Relaxed crystal structures

SrGa2N2 (P63/mmc), relaxed in r2SCAN:
{"group": "P6_3/mmc", "cell": {"a": 3.278, "c": 15.412}, "sites": [["Sr", "2a", 0, 0, 0], ["Ga", "4f", "2/3", "1/3", 0.1706], ["N", "4f", "1/3", "2/3", 0.1145]]}

SrMg5N4 (R3m), relaxed in r2SCAN:
{"group": "R3m", "cell": {"a": 3.535, "c": 37.526}, "sites": [["Sr", "3a", 0, 0, 0], ["Mg", "3a", 0, 0, 0.7312], ["Mg", "3a", 0, 0, 0.4446], ["Mg", "3a", 0, 0, 0.1622], ["Mg", "3a", 0, 0, 0.5556], ["Mg", "3a", 0, 0, 0.2712], ["N", "3a", 0, 0, 0.3874], ["N", "3a", 0, 0, 0.7969], ["N", "3a", 0, 0, 0.2152], ["N", "3a", 0, 0, 0.6239]]}

SrMg5N4 (P-3m1), relaxed in r2SCAN:
{"group": "P-3m1", "cell": {"a": 3.515, "c": 11.981}, "sites": [["Sr", "1a", 0, 0, 0], ["Mg", "1b", 0, 0, 0.5], ["N", "2d", "1/3", "2/3", 0.1506], ["Mg", "2d", "2/3", "1/3", 0.1975], ["Mg", "2d", "1/3", "2/3", 0.3412], ["N", "2d", "2/3", "1/3", 0.3858]]}
